Relaxed structures: Fm-3m Al(110) on Pm-3n Mo3Ga(110)

3 cells of Al(110) on 1 of Mo3Ga(110), with [1-1-2] along [001]; the film is strained by +1.3% and +1.3% in the plane and −0.8% along its normal. The learned potential PET-MAD placed the film on the substrate, for up to three pairs of terminations. DFT then relaxed up to 6 Å on each side of the interface, with the rest of the substrate held and the rest of the film rigid, and the same atoms of each slab alone.

The interface (Al27Ga8Mo24), relaxed in r2SCAN+rVV10:
59
Lattice="4.9352 0 0 0 6.9794 0 0 0 38.4" pbc="T T F"
Ga 2.467 3.519 6.592
Ga 0.009 6.951 6.588
Mo 4.933 4.271 7.38
Mo 2.474 6.199 7.385
Mo 1.235 1.746 8.284
Mo 3.706 1.745 8.284
Mo 2.47 4.431 9.092
Mo 0.003 6.039 9.089
Ga 2.471 0.002 9.98
Ga 0.003 3.489 9.98
Mo 0.001 0.881 10.83
Mo 2.47 2.61 10.831
Mo 1.234 5.234 11.701
Mo 3.701 5.234 11.701
Mo 2.468 0.872 12.574
Mo 0 2.617 12.574
Ga 0 0 13.446
Ga 2.468 3.49 13.446
Mo 4.933 4.373 14.312
Mo 2.476 6.1 14.312
Mo 1.238 1.748 15.18
Mo 3.706 1.749 15.19
Mo 2.471 4.37 16.073
Mo 0.007 6.109 16.076
Ga 2.449 0.047 16.895
Ga 0.036 3.455 16.893
Mo 0.011 0.919 17.88
Mo 2.483 2.585 17.874
Mo 3.698 5.236 18.428
Mo 1.238 5.248 18.664
Mo 2.659 0.638 19.551
Mo 4.818 2.89 19.55
Al 0.291 0.488 20.648
Al 2.279 3.092 20.619
Al 3.786 5.265 20.963
Al 1.317 5.299 22.095
Al 2.881 0.691 22.201
Al 4.676 2.917 22.206
Al 2.172 2.996 23.545
Al 0.447 0.615 23.553
Al 3.779 5.293 23.608
Al 1.309 5.293 24.94
Al 2.945 0.645 24.964
Al 4.608 2.964 24.965
Al 0.485 0.639 26.363
Al 2.13 2.965 26.363
Al 3.775 5.292 26.363
Al 2.952 0.638 27.787
Al 4.597 2.965 27.787
Al 1.307 5.291 27.787
Al 0.486 0.638 29.139
Al 2.131 2.965 29.139
Al 3.776 5.291 29.139
Al 2.947 0.63 30.607
Al 4.592 2.957 30.607
Al 1.302 5.283 30.607
Al 0.479 0.63 31.89
Al 2.124 2.957 31.89
Al 3.769 5.283 31.89

The strained slab of Fm-3m Al(110) alone (Al27), relaxed in r2SCAN+rVV10:
27
Lattice="4.9352 0 0 0 6.9794 0 0 0 25.6" pbc="T T F"
Al 0.513 0.673 7.212
Al 2.158 2.999 7.212
Al 3.803 5.326 7.212
Al 2.98 0.673 8.552
Al 4.625 2.999 8.552
Al 1.335 5.326 8.552
Al 0.513 0.673 9.971
Al 2.158 3 9.971
Al 3.803 5.326 9.971
Al 2.981 0.673 11.355
Al 4.626 3 11.355
Al 1.335 5.326 11.355
Al 0.513 0.673 12.794
Al 2.158 3 12.794
Al 3.803 5.326 12.794
Al 2.98 0.673 14.217
Al 4.625 2.999 14.217
Al 1.335 5.326 14.217
Al 0.514 0.673 15.57
Al 2.159 2.999 15.57
Al 3.804 5.326 15.57
Al 2.976 0.665 17.038
Al 4.621 2.991 17.038
Al 1.331 5.318 17.038
Al 0.508 0.665 18.321
Al 2.153 2.991 18.321
Al 3.798 5.318 18.321

The interface (Al27Ga8Mo24), relaxed in r2SCAN+rVV10:
59
Lattice="4.9352 0 0 0 6.9794 0 0 0 40.32" pbc="T T F"
Ga 0.004 6.944 7.315
Mo 0.009 4.324 8.212
Mo 2.47 6.276 8.183
Mo 1.218 1.7 9.089
Mo 3.719 1.7 9.084
Mo 2.466 4.39 9.709
Mo 0 6.036 9.849
Ga 0 3.481 10.748
Ga 2.469 6.954 10.769
Mo 0.001 0.882 11.607
Mo 2.468 2.626 11.573
Mo 1.235 5.224 12.469
Mo 3.698 5.224 12.47
Mo 2.468 0.872 13.33
Mo 0 2.617 13.33
Ga 0 0 14.202
Ga 2.468 3.49 14.202
Mo 0 4.362 15.075
Mo 2.468 6.107 15.075
Mo 1.237 1.741 15.942
Mo 3.7 1.741 15.943
Mo 2.468 4.39 16.83
Mo 0.005 6.073 16.838
Ga 2.473 0.015 17.692
Ga 0 3.478 17.684
Mo 0.008 0.892 18.529
Mo 2.466 2.608 18.532
Mo 1.233 5.241 19.404
Mo 3.712 5.241 19.402
Mo 2.484 0.87 20.304
Mo 4.929 2.618 20.307
Ga 2.457 3.513 21.083
Al 0.019 6.967 21.091
Al 4.906 4.418 22.105
Al 2.502 6.068 22.099
Al 1.242 1.752 22.72
Al 3.711 1.763 22.683
Al 2.371 4.196 23.884
Al 0.119 6.314 23.875
Al 2.635 0.389 24.779
Al 4.797 3.173 24.769
Al 0.339 0.669 26.225
Al 2.152 2.889 26.236
Al 3.717 5.27 26.213
Al 2.892 0.616 27.605
Al 4.537 2.942 27.605
Al 1.247 5.269 27.605
Al 0.424 0.615 29.029
Al 2.069 2.942 29.029
Al 3.714 5.268 29.029
Al 2.893 0.616 30.382
Al 4.538 2.942 30.382
Al 1.248 5.269 30.382
Al 0.42 0.607 31.849
Al 2.065 2.934 31.849
Al 3.71 5.26 31.849
Al 2.887 0.608 33.132
Al 4.532 2.934 33.132
Al 1.242 5.26 33.132
